Relaxed structures from a DFT study of interstitial H in amorphous In-W oxide (In:W = 14:1)

They can include metastable forms and reference structures, such as a clean host or a free molecule. Learned potentials proposed many of the starting structures, and made any amorphous part.

A periodic cell (HIn56O96W4, charge +1), relaxed in r2SCAN:
157
Lattice="12.7954 0 0 0 12.7954 0 0 0 12.7954" pbc="T T T"
O 8.247 0.242 0.224
O 1.495 1.582 0.198
O 4.973 12.674 0.318
O 6.561 2.746 0.383
O 0.246 8.317 0.352
O 0.354 4.735 0.71
O 3.956 9.909 0.698
O 9.748 10.116 0.701
In 1.55 9.908 0.776
In 5.15 4.444 1.046
In 1.373 6.572 1.04
O 5.531 6.894 1.111
O 3.913 2.543 1.228
O 7.609 5.096 1.243
In 11.182 8.64 1.174
In 0.333 0.28 1.311
In 6.567 0.871 1.296
O 11.026 0.33 1.395
In 1.828 3.286 1.458
O 3.015 5.131 1.534
O 9.742 7.039 1.513
O 9.424 2.795 1.773
In 11.326 3.791 1.761
In 7.939 10.694 1.767
O 2.017 11.645 1.829
In 7.604 7.096 1.87
O 2.27 8.213 2.042
In 4.379 8.301 2.035
In 4.277 11.548 2.023
O 0.037 2.468 2.322
O 6.346 11.903 2.542
O 11.596 10.427 2.577
In 7.806 3.642 2.735
O 7.315 8.953 2.792
O 11.975 8.003 3.118
O 5.359 4.175 3.17
In 4.404 2.14 3.3
O 8.851 11.812 3.333
O 6.676 1.76 3.363
O 11.345 4.935 3.435
O 3.95 9.872 3.425
In 10.75 12.513 3.352
O 0.146 12.791 3.45
O 3.763 0.168 3.532
In 10.322 6.722 3.513
O 2.545 3.144 3.65
In 3.235 5.177 3.629
O 1.372 6.25 3.846
O 4.057 7.126 3.93
O 8.263 6.594 4.078
In 2.059 8.194 4.135
In 1.952 11.999 4.105
W 11.89 9.696 4.223
O 0.969 10.003 4.238
In 12.738 1.871 4.347
In 7.377 12.687 4.441
O 10.717 1.382 4.656
O 8.35 3.761 4.744
O 10.147 8.805 4.743
In 8.005 8.627 4.83
In 12.678 5.491 5.048
O 11.316 11.142 5.07
In 4.938 10.053 5.17
In 6.572 2.976 5.522
O 0.32 3.494 5.484
O 5.856 11.848 5.54
O 1.68 0.948 5.585
O 4.605 2.172 5.554
O 10.789 6.348 5.631
In 5.154 6.519 5.606
O 6.076 8.393 5.55
In 2.481 3.006 5.815
O 3.347 4.969 5.786
O 12.351 8.456 5.829
O 8.073 10.572 5.824
O 3.142 11.301 5.809
In 8.849 5.368 6.033
H 9.012 10.659 6.061
O 7.83 1.337 6.175
O 6.298 4.922 6.259
O 2.338 8.628 6.257
In 4.335 0.259 6.406
In 9.95 1.973 6.465
O 8.869 7.634 6.699
W 10.768 8.089 6.712
O 10.328 3.978 7.026
O 0.545 5.605 7.084
W 2.612 10.053 7.311
O 10.48 9.725 7.377
O 4.561 10.079 7.403
O 11.908 1.507 7.471
In 1.063 0.601 7.602
In 12.422 3.755 7.618
In 2.559 5.739 7.642
O 4.508 6.769 7.568
In 6.835 10.93 7.633
O 1.262 11.203 7.643
O 1.62 2.943 7.744
O 5.83 0.027 7.943
O 8.178 5.366 8.066
O 3.221 0.723 8.159
O 11.113 7.209 8.266
In 5.836 4.973 8.375
O 8.469 11.953 8.422
In 7.552 1.14 8.506
O 6.923 9.066 8.516
O 9.441 1.973 8.645
In 8.164 7.362 8.806
O 6.552 3.089 8.898
In 5.003 8.346 8.851
O 3.785 4.402 8.968
O 2.763 9.332 8.95
In 10.059 10.809 9.146
In 9.446 4.082 9.214
O 2.259 6.656 9.431
In 2.564 2.538 9.528
In 11.386 1.26 9.578
O 11.606 3.514 9.645
In 4.677 0.191 9.708
O 0.869 0.99 9.724
O 6.331 6.6 9.689
O 11.734 11.905 9.69
O 9.5 8.7 9.799
O 12.413 8.755 9.979
O 9.72 6.037 10.258
W 11.193 7.458 10.286
O 5.586 11.171 10.275
O 6.757 0.918 10.505
In 1.614 8.149 10.634
In 0.891 11.851 10.712
O 4.23 2.051 10.765
In 3.119 5.336 10.843
O 12.393 6.217 10.759
O 4.581 8.414 10.885
In 6.265 2.972 11.028
O 1.722 3.79 11.01
O 3.044 12.308 11.025
O 9.222 11.146 11.058
O 8.358 3.698 11.166
In 12.523 4.23 11.448
In 7.245 11.911 11.425
O 10.607 1.142 11.501
O 1.927 10.011 11.459
In 4.104 10.39 11.496
In 5.805 6.98 11.745
O 5.087 4.903 11.751
In 8.736 9.159 11.821
O 10.606 7.96 11.937
O 2.461 6.866 12.094
In 9.034 5.5 12.309
O 7.818 7.28 12.29
In 3.42 1.101 12.485
In 10.555 12.018 12.493
In 9.21 2.229 12.56
O 10.676 4.145 12.552
O 12.71 11.594 12.563
O 7.068 10.195 12.668

A periodic cell (HIn56O96W4, charge +1), relaxed in HSE06:
157
Lattice="12.7954 0 0 0 12.7954 0 0 0 12.7954" pbc="T T T"
O 8.232 0.34 0.15
O 1.469 1.564 0.217
O 4.938 12.713 0.309
O 6.466 2.812 0.366
O 0.239 8.344 0.444
O 0.339 4.735 0.69
O 3.977 9.905 0.681
O 9.762 10.16 0.71
In 1.625 9.863 0.767
In 5.03 4.416 1.028
In 1.36 6.575 1.012
O 5.572 6.91 1.131
In 6.55 0.911 1.222
O 3.84 2.551 1.213
O 7.752 5.133 1.248
In 0.336 0.233 1.305
In 11.198 8.717 1.25
O 11.035 0.282 1.407
In 1.777 3.277 1.472
O 2.953 5.133 1.54
O 9.751 7.216 1.618
O 9.446 2.79 1.742
In 11.316 3.834 1.763
In 7.955 10.689 1.798
O 2.006 11.598 1.814
In 7.641 7.113 1.883
O 2.32 8.18 2.039
In 4.298 11.556 1.997
In 4.417 8.305 2.058
O 12.791 2.494 2.33
O 6.379 11.957 2.458
In 7.831 3.645 2.684
O 11.524 10.429 2.68
O 7.337 8.961 2.818
O 5.287 4.189 3.129
O 12.014 8.044 3.207
O 6.668 1.811 3.289
In 4.373 2.154 3.275
O 0.162 -0.001 3.433
O 3.712 0.198 3.428
O 11.334 4.986 3.424
O 4.045 9.893 3.398
O 8.839 11.802 3.399
In 10.752 12.475 3.363
O 2.521 3.151 3.641
In 3.208 5.181 3.631
In 10.344 6.782 3.557
O 1.364 6.251 3.902
O 4.036 7.115 3.94
O 8.297 6.614 4.129
In 2.05 8.183 4.123
In 1.965 12.006 4.087
In 12.717 1.859 4.331
W 11.915 9.704 4.317
O 0.989 10.001 4.252
In 7.353 12.784 4.369
O 10.716 1.343 4.664
O 8.299 3.811 4.694
O 10.149 8.839 4.821
In 8.007 8.619 4.869
In 12.665 5.475 5.064
In 5.03 10.109 5.142
O 11.386 11.165 5.139
O 5.801 11.973 5.369
O 4.607 2.174 5.515
In 6.554 3.01 5.485
O 0.295 3.475 5.47
O 6.057 8.38 5.504
O 1.667 0.942 5.575
In 5.14 6.527 5.605
O 10.808 6.366 5.661
In 2.459 2.992 5.79
O 3.318 4.943 5.783
O 3.173 11.321 5.79
O 12.344 8.492 5.905
In 8.879 5.363 6.016
O 7.933 10.498 5.955
O 7.822 1.388 6.151
O 2.372 8.669 6.24
H 8.859 10.652 6.187
O 6.245 4.912 6.264
In 4.37 0.279 6.407
In 9.958 1.944 6.465
O 8.881 7.627 6.75
W 10.75 8.105 6.758
O 10.336 3.944 6.995
O 0.545 5.554 7.096
W 2.688 10.077 7.277
O 4.631 10.1 7.347
O 10.465 9.729 7.423
O 11.917 1.485 7.475
In 1.087 0.594 7.588
In 12.422 3.717 7.607
In 2.552 5.702 7.631
O 4.5 6.737 7.559
O 1.619 2.91 7.723
O 1.343 11.2 7.652
In 6.804 10.85 7.817
O 5.844 12.769 7.93
O 8.192 5.326 8.033
O 3.257 0.735 8.146
O 11.11 7.228 8.295
In 5.816 4.936 8.364
In 7.539 1.127 8.479
O 8.44 11.921 8.502
O 9.431 1.946 8.622
O 6.887 8.965 8.602
O 6.525 3.069 8.912
In 8.168 7.295 8.856
In 4.97 8.261 8.874
O 2.873 9.349 8.917
O 3.763 4.389 8.962
In 9.453 4.056 9.181
In 10.077 10.814 9.171
O 2.319 6.683 9.392
In 2.568 2.537 9.506
In 11.411 1.243 9.563
O 11.591 3.494 9.63
In 4.682 0.186 9.706
O 0.894 0.969 9.7
O 6.325 6.514 9.706
O 11.759 11.899 9.664
O 9.501 8.682 9.836
O 12.424 8.729 10.012
O 9.681 6.036 10.24
W 11.181 7.47 10.316
O 5.608 11.168 10.269
O 6.729 0.899 10.476
In 1.642 8.168 10.566
O 12.333 6.187 10.739
In 0.907 11.851 10.705
O 4.209 2.038 10.759
In 3.091 5.338 10.823
O 4.606 8.388 10.909
In 6.262 2.942 11.023
O 1.694 3.796 10.96
O 3.058 12.288 11.012
O 8.367 3.649 11.149
O 9.258 11.139 11.075
In 12.509 4.224 11.433
O 1.943 9.996 11.443
In 7.29 11.916 11.399
O 10.666 1.131 11.489
In 4.123 10.373 11.477
O 5.024 4.935 11.769
In 5.823 6.959 11.765
In 8.764 9.157 11.86
O 2.372 6.857 12.041
O 10.629 7.952 11.967
In 8.992 5.453 12.246
O 7.837 7.272 12.281
In 3.381 1.103 12.469
In 9.291 2.228 12.535
O 10.672 4.159 12.544
O 12.713 11.606 12.527
In 10.587 12.017 12.485
O 7.12 10.234 12.673

A periodic cell (In56O96W4), relaxed in r2SCAN:
156
Lattice="12.7954 0 0 0 12.7954 0 0 0 12.7954" pbc="T T T"
O 8.301 0.232 0.244
O 1.564 1.542 0.223
O 5.06 12.66 0.284
O 6.681 2.71 0.364
O 0.255 8.289 0.398
O 0.374 4.73 0.711
O 4.011 9.914 0.71
O 9.774 10.107 0.715
In 1.603 9.842 0.773
In 5.204 4.457 1.086
In 1.404 6.569 1.069
O 5.562 6.908 1.149
O 3.993 2.583 1.205
In 11.189 8.63 1.203
In 0.383 0.229 1.319
In 6.621 0.863 1.34
O 7.6 5.082 1.284
O 11.076 0.299 1.431
In 1.866 3.267 1.446
O 3.013 5.128 1.515
O 9.747 7.001 1.517
O 9.491 2.789 1.769
In 11.37 3.808 1.759
In 7.985 10.688 1.794
O 1.979 11.552 1.821
In 7.62 7.086 1.928
In 4.323 11.553 2.029
O 2.337 8.215 2.059
In 4.455 8.345 2.105
O 0.063 2.462 2.3
O 6.396 11.889 2.508
O 11.587 10.426 2.622
In 7.887 3.614 2.746
O 7.352 8.955 2.816
O 11.928 8.005 3.144
O 3.536 0.307 3.202
O 5.305 4.228 3.21
In 4.42 2.164 3.313
O 6.696 1.827 3.354
O 11.367 4.939 3.447
O 8.882 11.796 3.402
In 10.781 12.514 3.391
O 0.189 0.006 3.475
In 10.317 6.714 3.539
O 4.054 9.915 3.503
O 2.526 3.159 3.639
In 3.217 5.186 3.61
O 1.368 6.292 3.854
O 4.051 7.112 3.919
O 8.284 6.614 4.126
In 1.989 11.971 4.085
In 2.146 8.216 4.172
O 0.991 9.977 4.241
In 12.794 1.893 4.326
W 11.908 9.702 4.266
In 7.405 12.56 4.597
O 10.772 1.403 4.665
O 8.402 3.746 4.758
O 10.132 8.865 4.819
In 7.997 8.694 4.917
O 5.441 12.29 5.036
In 12.687 5.527 5.069
O 11.415 11.171 5.113
In 5.239 10.2 5.176
In 6.597 2.934 5.477
O 0.329 3.514 5.489
O 6.05 8.284 5.485
O 1.748 0.961 5.629
O 4.58 2.259 5.557
In 5.166 6.455 5.582
O 10.78 6.353 5.655
O 7.372 10.612 5.735
In 2.486 3.038 5.815
O 3.33 5 5.779
O 12.354 8.432 5.827
O 3.086 11.329 5.846
In 8.844 5.375 6.038
O 7.871 1.325 6.194
O 6.326 4.866 6.249
O 2.329 8.651 6.316
In 4.277 0.348 6.452
In 9.986 1.985 6.465
W 10.765 8.121 6.735
O 8.877 7.687 6.763
O 10.349 3.984 7.051
O 0.559 5.617 7.109
W 2.705 10.093 7.303
O 4.658 10.12 7.316
O 10.59 9.742 7.44
O 11.939 1.519 7.489
In 1.082 0.598 7.627
In 12.442 3.761 7.628
O 4.552 6.694 7.569
In 2.579 5.707 7.659
O 1.645 2.984 7.762
In 6.829 10.83 7.835
O 1.364 11.208 7.828
O 5.85 12.767 7.885
O 8.185 5.349 8.064
O 3.249 0.779 8.223
O 11.126 7.21 8.283
In 5.855 4.934 8.361
O 8.477 11.92 8.447
In 7.572 1.112 8.475
O 9.459 1.959 8.648
O 6.901 8.954 8.641
O 6.558 3.05 8.894
In 8.187 7.303 8.89
In 4.966 8.246 8.887
O 3.804 4.382 9.002
O 2.97 9.358 8.958
In 9.466 4.077 9.218
In 10.1 10.833 9.164
O 2.385 6.693 9.426
In 11.406 1.276 9.598
In 2.587 2.542 9.552
In 4.731 0.194 9.71
O 0.898 1.011 9.743
O 11.621 3.52 9.659
O 6.333 6.513 9.738
O 11.769 11.939 9.671
O 9.534 8.715 9.814
O 12.464 8.763 9.993
O 5.65 11.157 10.24
O 9.714 6.06 10.25
W 11.227 7.479 10.279
O 6.786 0.903 10.487
In 1.679 8.165 10.606
O 12.404 6.208 10.72
In 0.936 11.853 10.693
O 4.268 2.048 10.783
In 3.156 5.333 10.873
O 4.617 8.391 10.942
In 6.289 2.968 11.028
O 1.74 3.802 11.026
O 3.105 12.294 11.026
O 9.256 11.16 11.075
O 8.373 3.731 11.155
O 10.611 1.18 11.519
In 12.539 4.243 11.458
O 1.967 10.008 11.459
In 4.162 10.383 11.495
In 7.269 11.921 11.464
O 5.11 4.889 11.797
In 5.839 6.963 11.786
In 8.768 9.166 11.829
O 10.639 7.948 11.944
O 2.434 6.859 12.086
In 9.07 5.534 12.325
O 7.847 7.284 12.304
In 3.493 1.088 12.512
O 12.711 11.619 12.515
In 10.571 12.051 12.509
In 9.182 2.255 12.56
O 10.689 4.18 12.556
O 7.104 10.191 12.675

A periodic cell (HIn56O96W4, charge -1), relaxed in r2SCAN:
157
Lattice="12.7954 0 0 0 12.7954 0 0 0 12.7954" pbc="T T T"
O 0.23 8.182 0.108
O 1.646 1.533 0.228
O 7.242 2.213 0.459
O 8.213 12.26 0.531
O 0.326 4.861 0.643
O 9.827 9.852 0.578
O 5.156 12.759 0.634
O 3.893 9.895 0.687
In 1.286 9.983 0.732
In 11.114 8.27 0.93
In 1.358 6.638 1.123
O 3.979 2.752 1.21
O 5.498 6.989 1.245
O 11.037 0.155 1.317
In 0.34 0.276 1.27
In 1.811 3.327 1.339
In 4.995 4.73 1.37
O 9.813 6.438 1.429
O 7.17 4.905 1.459
In 7.848 10.409 1.559
In 11.378 4.012 1.723
O 2.85 5.214 1.67
In 6.878 0.47 1.843
O 9.694 2.724 1.829
O 1.943 11.64 1.802
In 7.632 6.863 1.918
In 4.137 11.506 2.035
O 12.779 2.525 2.101
O 2.063 8.357 2.102
In 4.204 8.353 2.094
O 12.206 10.185 2.134
In 7.897 3.356 2.575
O 8.008 8.724 2.699
O 6.179 11.122 2.666
O 11.676 7.974 2.936
In 10.489 0.29 3.253
O 6.394 1.995 3.276
In 4.232 2.224 3.305
O 8.448 12.694 3.308
O 0.106 0.196 3.404
O 3.582 0.26 3.38
O 4.908 4.363 3.482
O 11.542 4.943 3.521
In 10.293 6.57 3.546
O 3.777 9.902 3.62
O 2.256 3.12 3.651
In 2.9 5.215 3.783
W 11.886 9.732 3.85
O 3.864 7.124 3.914
O 1.237 6.525 4.066
In 1.845 12.159 4.131
In 0.078 2.148 4.193
O 8.312 6.478 4.177
O 10.961 11.183 4.239
In 2.144 8.433 4.296
O 0.838 10.18 4.341
O 10.849 1.773 4.617
O 8.304 3.675 4.597
O 10.14 8.875 4.747
In 5.489 10.367 4.766
In 8.024 8.583 4.856
O 6.011 8.273 5.013
O 5.778 12.428 5.116
In 6.47 2.945 5.331
In 12.679 5.628 5.297
In 7.866 12.503 5.308
In 5.142 6.441 5.455
O 1.55 1.064 5.642
O 4.446 2.251 5.579
O 0.314 3.613 5.612
O 12.325 8.456 5.554
O 10.724 6.345 5.697
O 7.471 10.461 5.791
In 2.442 3.009 5.941
O 3.161 4.987 5.88
In 8.876 5.164 5.952
O 2.884 11.621 5.966
H 9.592 12.711 6.071
O 6.223 4.824 6.218
In 4.399 0.336 6.449
O 7.711 1.608 6.445
In 10.026 1.787 6.537
W 10.776 8.273 6.542
O 2.292 8.825 6.46
O 8.907 7.902 6.738
O 4.721 10.313 6.917
O 10.271 3.855 7.084
W 2.859 10.271 7.329
O 0.503 5.636 7.359
O 10.799 9.849 7.38
O 4.554 6.651 7.47
O 11.946 1.459 7.576
In 1.122 0.607 7.673
In 12.396 3.697 7.698
In 2.551 5.725 7.764
O 1.614 2.976 7.89
O 8.145 5.377 7.925
In 6.651 10.734 7.886
O 5.825 12.748 7.987
O 11.166 7.276 8.12
O 1.513 11.289 8.183
O 3.298 0.849 8.252
In 5.856 4.851 8.329
O 8.359 11.821 8.386
In 7.536 1.095 8.583
O 6.649 8.822 8.564
In 8.052 7.312 8.691
O 9.466 1.846 8.767
In 4.775 7.985 9.029
O 3.392 9.661 8.967
O 6.735 3.123 9.116
O 3.81 4.391 9.051
In 10.047 10.838 9.082
In 9.277 3.955 9.154
O 2.625 6.92 9.482
In 2.596 2.498 9.649
In 11.409 1.229 9.684
O 11.625 3.437 9.706
O 9.458 8.594 9.677
O 11.705 11.896 9.717
In 4.705 0.162 9.79
O 0.912 0.971 9.818
O 6.318 6.402 9.759
O 9.834 5.883 10.028
W 11.181 7.366 9.996
O 12.259 8.803 10.069
O 5.619 11.101 10.27
O 12.55 6.242 10.49
O 6.799 0.824 10.601
In 0.976 11.735 10.55
O 4.327 2.04 10.878
In 3.274 5.323 10.919
In 1.4 7.957 10.859
O 9.195 11.015 11.003
O 1.799 3.834 11.086
O 4.64 8.257 11.073
O 8.396 3.797 11.231
O 3.164 12.253 11.161
In 6.387 2.892 11.27
In 12.585 4.3 11.376
O 1.897 9.903 11.374
In 4.066 10.232 11.427
O 10.423 0.981 11.523
In 7.21 11.772 11.518
In 8.745 8.992 11.681
O 10.485 7.566 11.794
In 5.897 6.876 11.86
O 5.128 4.834 11.979
In 9.302 5.579 12.141
O 2.471 6.741 12.171
O 7.873 7.099 12.391
O 12.766 11.582 12.449
O 10.763 4.078 12.471
O 7.004 9.826 12.478
In 10.557 11.825 12.453
In 3.606 1.075 12.633
In 9.293 2.284 12.588

A periodic cell (HIn56O96W4, charge -1), relaxed in HSE06:
157
Lattice="12.7954 0 0 0 12.7954 0 0 0 12.7954" pbc="T T T"
O 0.213 8.172 0.139
O 1.641 1.536 0.274
O 7.263 2.187 0.412
O 8.18 12.206 0.514
O 0.349 4.841 0.639
O 9.814 9.826 0.585
O 5.115 0.007 0.683
O 3.979 9.891 0.707
In 1.24 9.97 0.749
In 11.097 8.253 0.933
In 1.37 6.626 1.103
O 3.957 2.771 1.211
O 5.501 6.984 1.234
O 11.044 0.16 1.344
In 0.347 0.259 1.286
In 1.807 3.324 1.39
In 4.978 4.734 1.371
O 9.808 6.455 1.432
O 7.138 4.886 1.509
In 7.78 10.357 1.506
In 11.393 4.02 1.724
O 2.841 5.222 1.701
In 6.881 0.47 1.814
O 9.679 2.794 1.803
O 1.941 11.609 1.782
In 7.639 6.835 1.897
In 4.132 11.507 2.041
O 12.774 2.541 2.139
O 2.084 8.337 2.088
In 4.214 8.339 2.088
O 12.191 10.193 2.15
In 7.895 3.349 2.603
O 7.936 8.703 2.679
O 6.196 11.148 2.656
O 11.66 7.997 2.943
In 10.5 0.271 3.274
O 6.391 1.995 3.261
In 4.231 2.215 3.295
O 8.455 12.789 3.3
O 0.129 0.199 3.406
O 3.551 0.265 3.356
O 4.894 4.334 3.476
O 11.552 4.967 3.51
In 10.308 6.578 3.545
O 3.807 9.88 3.604
O 2.263 3.126 3.666
In 2.923 5.219 3.808
O 3.888 7.124 3.932
W 11.887 9.739 3.857
O 1.262 6.531 4.116
In 0.072 2.136 4.211
O 8.348 6.488 4.188
In 1.848 12.17 4.155
In 2.159 8.434 4.276
O 0.844 10.171 4.318
O 10.98 11.189 4.258
O 10.852 1.749 4.633
O 8.259 3.712 4.616
O 10.139 8.894 4.749
In 8.033 8.589 4.83
In 5.49 10.37 4.757
O 6.034 8.294 5.06
O 5.756 12.418 5.119
In 6.431 2.989 5.337
In 12.693 5.614 5.306
In 7.826 12.56 5.256
In 5.135 6.495 5.505
O 4.437 2.236 5.58
O 0.302 3.602 5.615
O 12.306 8.501 5.559
O 1.536 1.06 5.659
O 10.751 6.363 5.697
O 7.49 10.497 5.74
In 2.436 3.002 5.937
O 3.133 4.976 5.901
In 8.927 5.166 5.949
O 2.921 11.63 5.945
H 9.547 12.727 6.088
O 6.144 4.838 6.254
O 7.666 1.625 6.438
O 2.295 8.855 6.426
In 4.413 0.339 6.471
W 10.771 8.289 6.541
In 10.031 1.772 6.551
O 8.915 7.925 6.723
O 4.726 10.311 6.906
O 10.276 3.838 7.084
W 2.867 10.279 7.305
O 0.507 5.598 7.364
O 10.787 9.842 7.397
O 4.508 6.697 7.485
O 11.94 1.45 7.592
In 1.122 0.61 7.687
In 12.405 3.673 7.707
In 2.544 5.736 7.771
In 6.693 10.728 7.797
O 1.618 2.936 7.883
O 8.159 5.392 7.895
O 5.832 12.712 7.998
O 11.168 7.286 8.11
O 1.53 11.296 8.122
O 3.322 0.844 8.271
In 5.843 4.852 8.351
O 8.359 11.801 8.428
O 6.658 8.848 8.545
In 7.532 1.085 8.564
In 8.043 7.325 8.658
O 9.454 1.85 8.761
O 3.377 9.654 8.934
O 3.809 4.401 9.047
In 4.791 8.022 9.024
O 6.748 3.136 9.127
In 9.254 3.953 9.134
In 10.075 10.861 9.088
O 2.594 6.907 9.492
In 2.62 2.498 9.636
In 11.407 1.23 9.695
O 11.65 3.41 9.712
O 6.324 6.423 9.729
O 9.457 8.554 9.678
O 11.732 11.912 9.694
In 4.702 0.138 9.804
O 0.927 0.966 9.821
O 9.856 5.857 10.006
W 11.181 7.342 9.979
O 12.264 8.762 10.073
O 5.583 11.11 10.34
O 12.528 6.221 10.484
O 6.813 0.799 10.572
In 0.981 11.77 10.602
O 4.341 2.022 10.88
In 3.262 5.328 10.913
In 1.401 7.967 10.851
O 1.806 3.831 11.049
O 9.243 10.992 11.009
O 4.638 8.253 11.061
O 8.413 3.798 11.223
O 3.143 12.256 11.181
In 6.414 2.848 11.259
In 12.603 4.29 11.37
O 1.888 9.903 11.406
O 10.414 0.977 11.535
In 4.053 10.225 11.464
In 7.252 11.741 11.46
In 8.778 8.963 11.672
In 5.898 6.878 11.847
O 10.491 7.542 11.784
O 5.106 4.865 11.977
In 9.326 5.578 12.111
O 2.447 6.74 12.153
O 7.874 7.061 12.377
O 7.032 9.787 12.413
O 10.785 4.099 12.472
O 12.738 11.588 12.46
In 10.531 11.831 12.499
In 3.59 1.094 12.636
In 9.311 2.318 12.578

A periodic cell (HIn56O96W4, charge +1), relaxed in r2SCAN:
157
Lattice="12.7954 0 0 0 12.7954 0 0 0 12.7954" pbc="T T T"
O 1.673 1.54 0.246
O 7.072 2.453 0.189
O 0.202 8.34 0.316
O 5.178 12.683 0.332
O 8.329 12.614 0.48
O 0.349 4.847 0.608
O 9.807 10.01 0.612
O 3.955 9.98 0.73
In 1.471 9.954 0.786
In 1.367 6.666 0.987
O 5.51 6.996 1.144
In 11.123 8.499 1.118
O 4.114 2.716 1.185
In 0.372 0.306 1.338
In 1.866 3.332 1.335
In 5.102 4.712 1.254
In 6.736 0.832 1.442
O 11.069 0.299 1.455
O 7.28 5.009 1.486
O 2.907 5.213 1.533
O 9.764 6.705 1.462
In 11.368 4.044 1.625
O 9.58 2.916 1.713
In 8.031 10.723 1.748
In 7.617 7.037 1.9
O 1.915 11.61 1.899
O 12.776 2.557 2.039
O 2.207 8.286 2.066
In 4.322 8.366 2.091
In 4.342 11.568 2.08
O 11.623 10.469 2.563
O 6.41 11.852 2.61
In 8.02 3.617 2.801
O 7.626 8.919 2.762
O 11.785 8.031 3.077
O 3.565 0.359 3.19
O 6.644 1.98 3.298
In 4.353 2.265 3.303
O 5.013 4.382 3.384
In 10.772 12.586 3.422
O 0.189 0.246 3.54
O 11.425 4.842 3.511
In 10.336 6.621 3.539
O 4.041 9.916 3.502
O 8.905 11.768 3.466
O 2.341 3.129 3.583
In 2.974 5.205 3.659
O 3.899 7.126 3.912
O 1.224 6.375 3.956
In 12.587 2.234 4.061
O 8.322 6.545 4.135
In 1.955 12.088 4.106
In 2.074 8.273 4.212
W 11.864 9.76 4.197
O 0.939 10.042 4.25
O 10.685 1.532 4.593
In 7.377 12.399 4.667
O 8.47 3.659 4.827
O 10.111 8.926 4.847
In 7.994 8.677 4.888
O 11.376 11.219 5.074
O 5.408 12.218 5.106
In 12.661 5.557 5.237
In 5.189 10.119 5.215
O 6.037 8.192 5.281
In 6.592 2.86 5.433
In 5.159 6.332 5.41
O 4.575 2.241 5.541
O 0.306 3.496 5.537
O 10.749 6.362 5.669
O 12.332 8.425 5.739
O 2.027 0.846 5.76
In 2.445 2.966 5.802
O 3.219 4.936 5.784
O 3.087 11.205 5.828
O 7.348 10.536 5.866
In 8.81 5.372 6.022
O 7.865 1.247 6.19
O 6.329 4.798 6.172
In 4.188 0.339 6.442
In 9.959 2.025 6.434
O 2.206 8.591 6.403
W 10.752 8.195 6.678
O 8.877 7.742 6.774
O 10.356 3.996 7.086
O 0.553 5.566 7.256
O 4.615 9.966 7.321
W 2.619 10.079 7.298
H 8.851 11.64 7.267
O 4.612 6.623 7.435
O 10.657 9.808 7.429
O 11.903 1.468 7.505
In 1.069 0.595 7.657
In 12.446 3.681 7.679
In 2.604 5.704 7.654
O 1.268 11.207 7.737
O 1.63 2.877 7.774
O 5.86 12.728 7.894
O 8.119 5.346 8.01
In 6.62 10.748 7.976
O 11.186 7.282 8.223
O 8.609 11.759 8.201
O 3.276 0.73 8.31
In 5.848 4.914 8.284
In 7.504 1.16 8.437
O 9.415 1.92 8.612
O 6.81 8.883 8.728
O 6.533 3.042 8.893
In 8.142 7.29 8.852
In 4.827 8.117 8.88
O 3.787 4.362 8.984
O 2.911 9.486 9.01
In 9.434 4.07 9.151
In 10.241 10.716 9.262
O 2.684 6.85 9.368
In 11.358 1.246 9.618
In 2.622 2.514 9.565
In 4.755 0.2 9.748
O 11.6 3.46 9.669
O 6.278 6.455 9.731
O 0.893 1.017 9.784
O 9.547 8.706 9.806
O 11.79 11.944 9.756
O 12.424 8.826 10.042
O 9.742 6.078 10.051
W 11.274 7.443 10.176
O 5.663 11.139 10.218
O 6.847 0.854 10.461
O 12.497 6.189 10.515
In 1.716 8.219 10.562
O 4.329 2.07 10.812
In 3.222 5.343 10.849
In 0.978 11.913 10.775
In 6.325 2.993 11.045
O 1.791 3.815 11.025
O 4.597 8.393 10.951
O 9.179 11.181 11.008
O 8.366 3.895 11.069
O 3.165 12.317 11.113
In 12.59 4.262 11.369
O 10.458 1.153 11.512
O 1.942 10.043 11.486
In 4.149 10.369 11.502
In 7.191 11.906 11.581
In 5.836 6.966 11.769
In 8.717 9.155 11.767
O 5.106 4.899 11.881
O 10.589 7.686 11.892
O 2.388 6.855 12.005
In 9.235 5.696 12.148
O 7.837 7.246 12.323
O 10.71 4.221 12.406
In 9.184 2.42 12.501
In 10.502 12.05 12.549
In 3.616 1.124 12.572
O 12.711 11.66 12.563
O 7.051 10.08 12.66
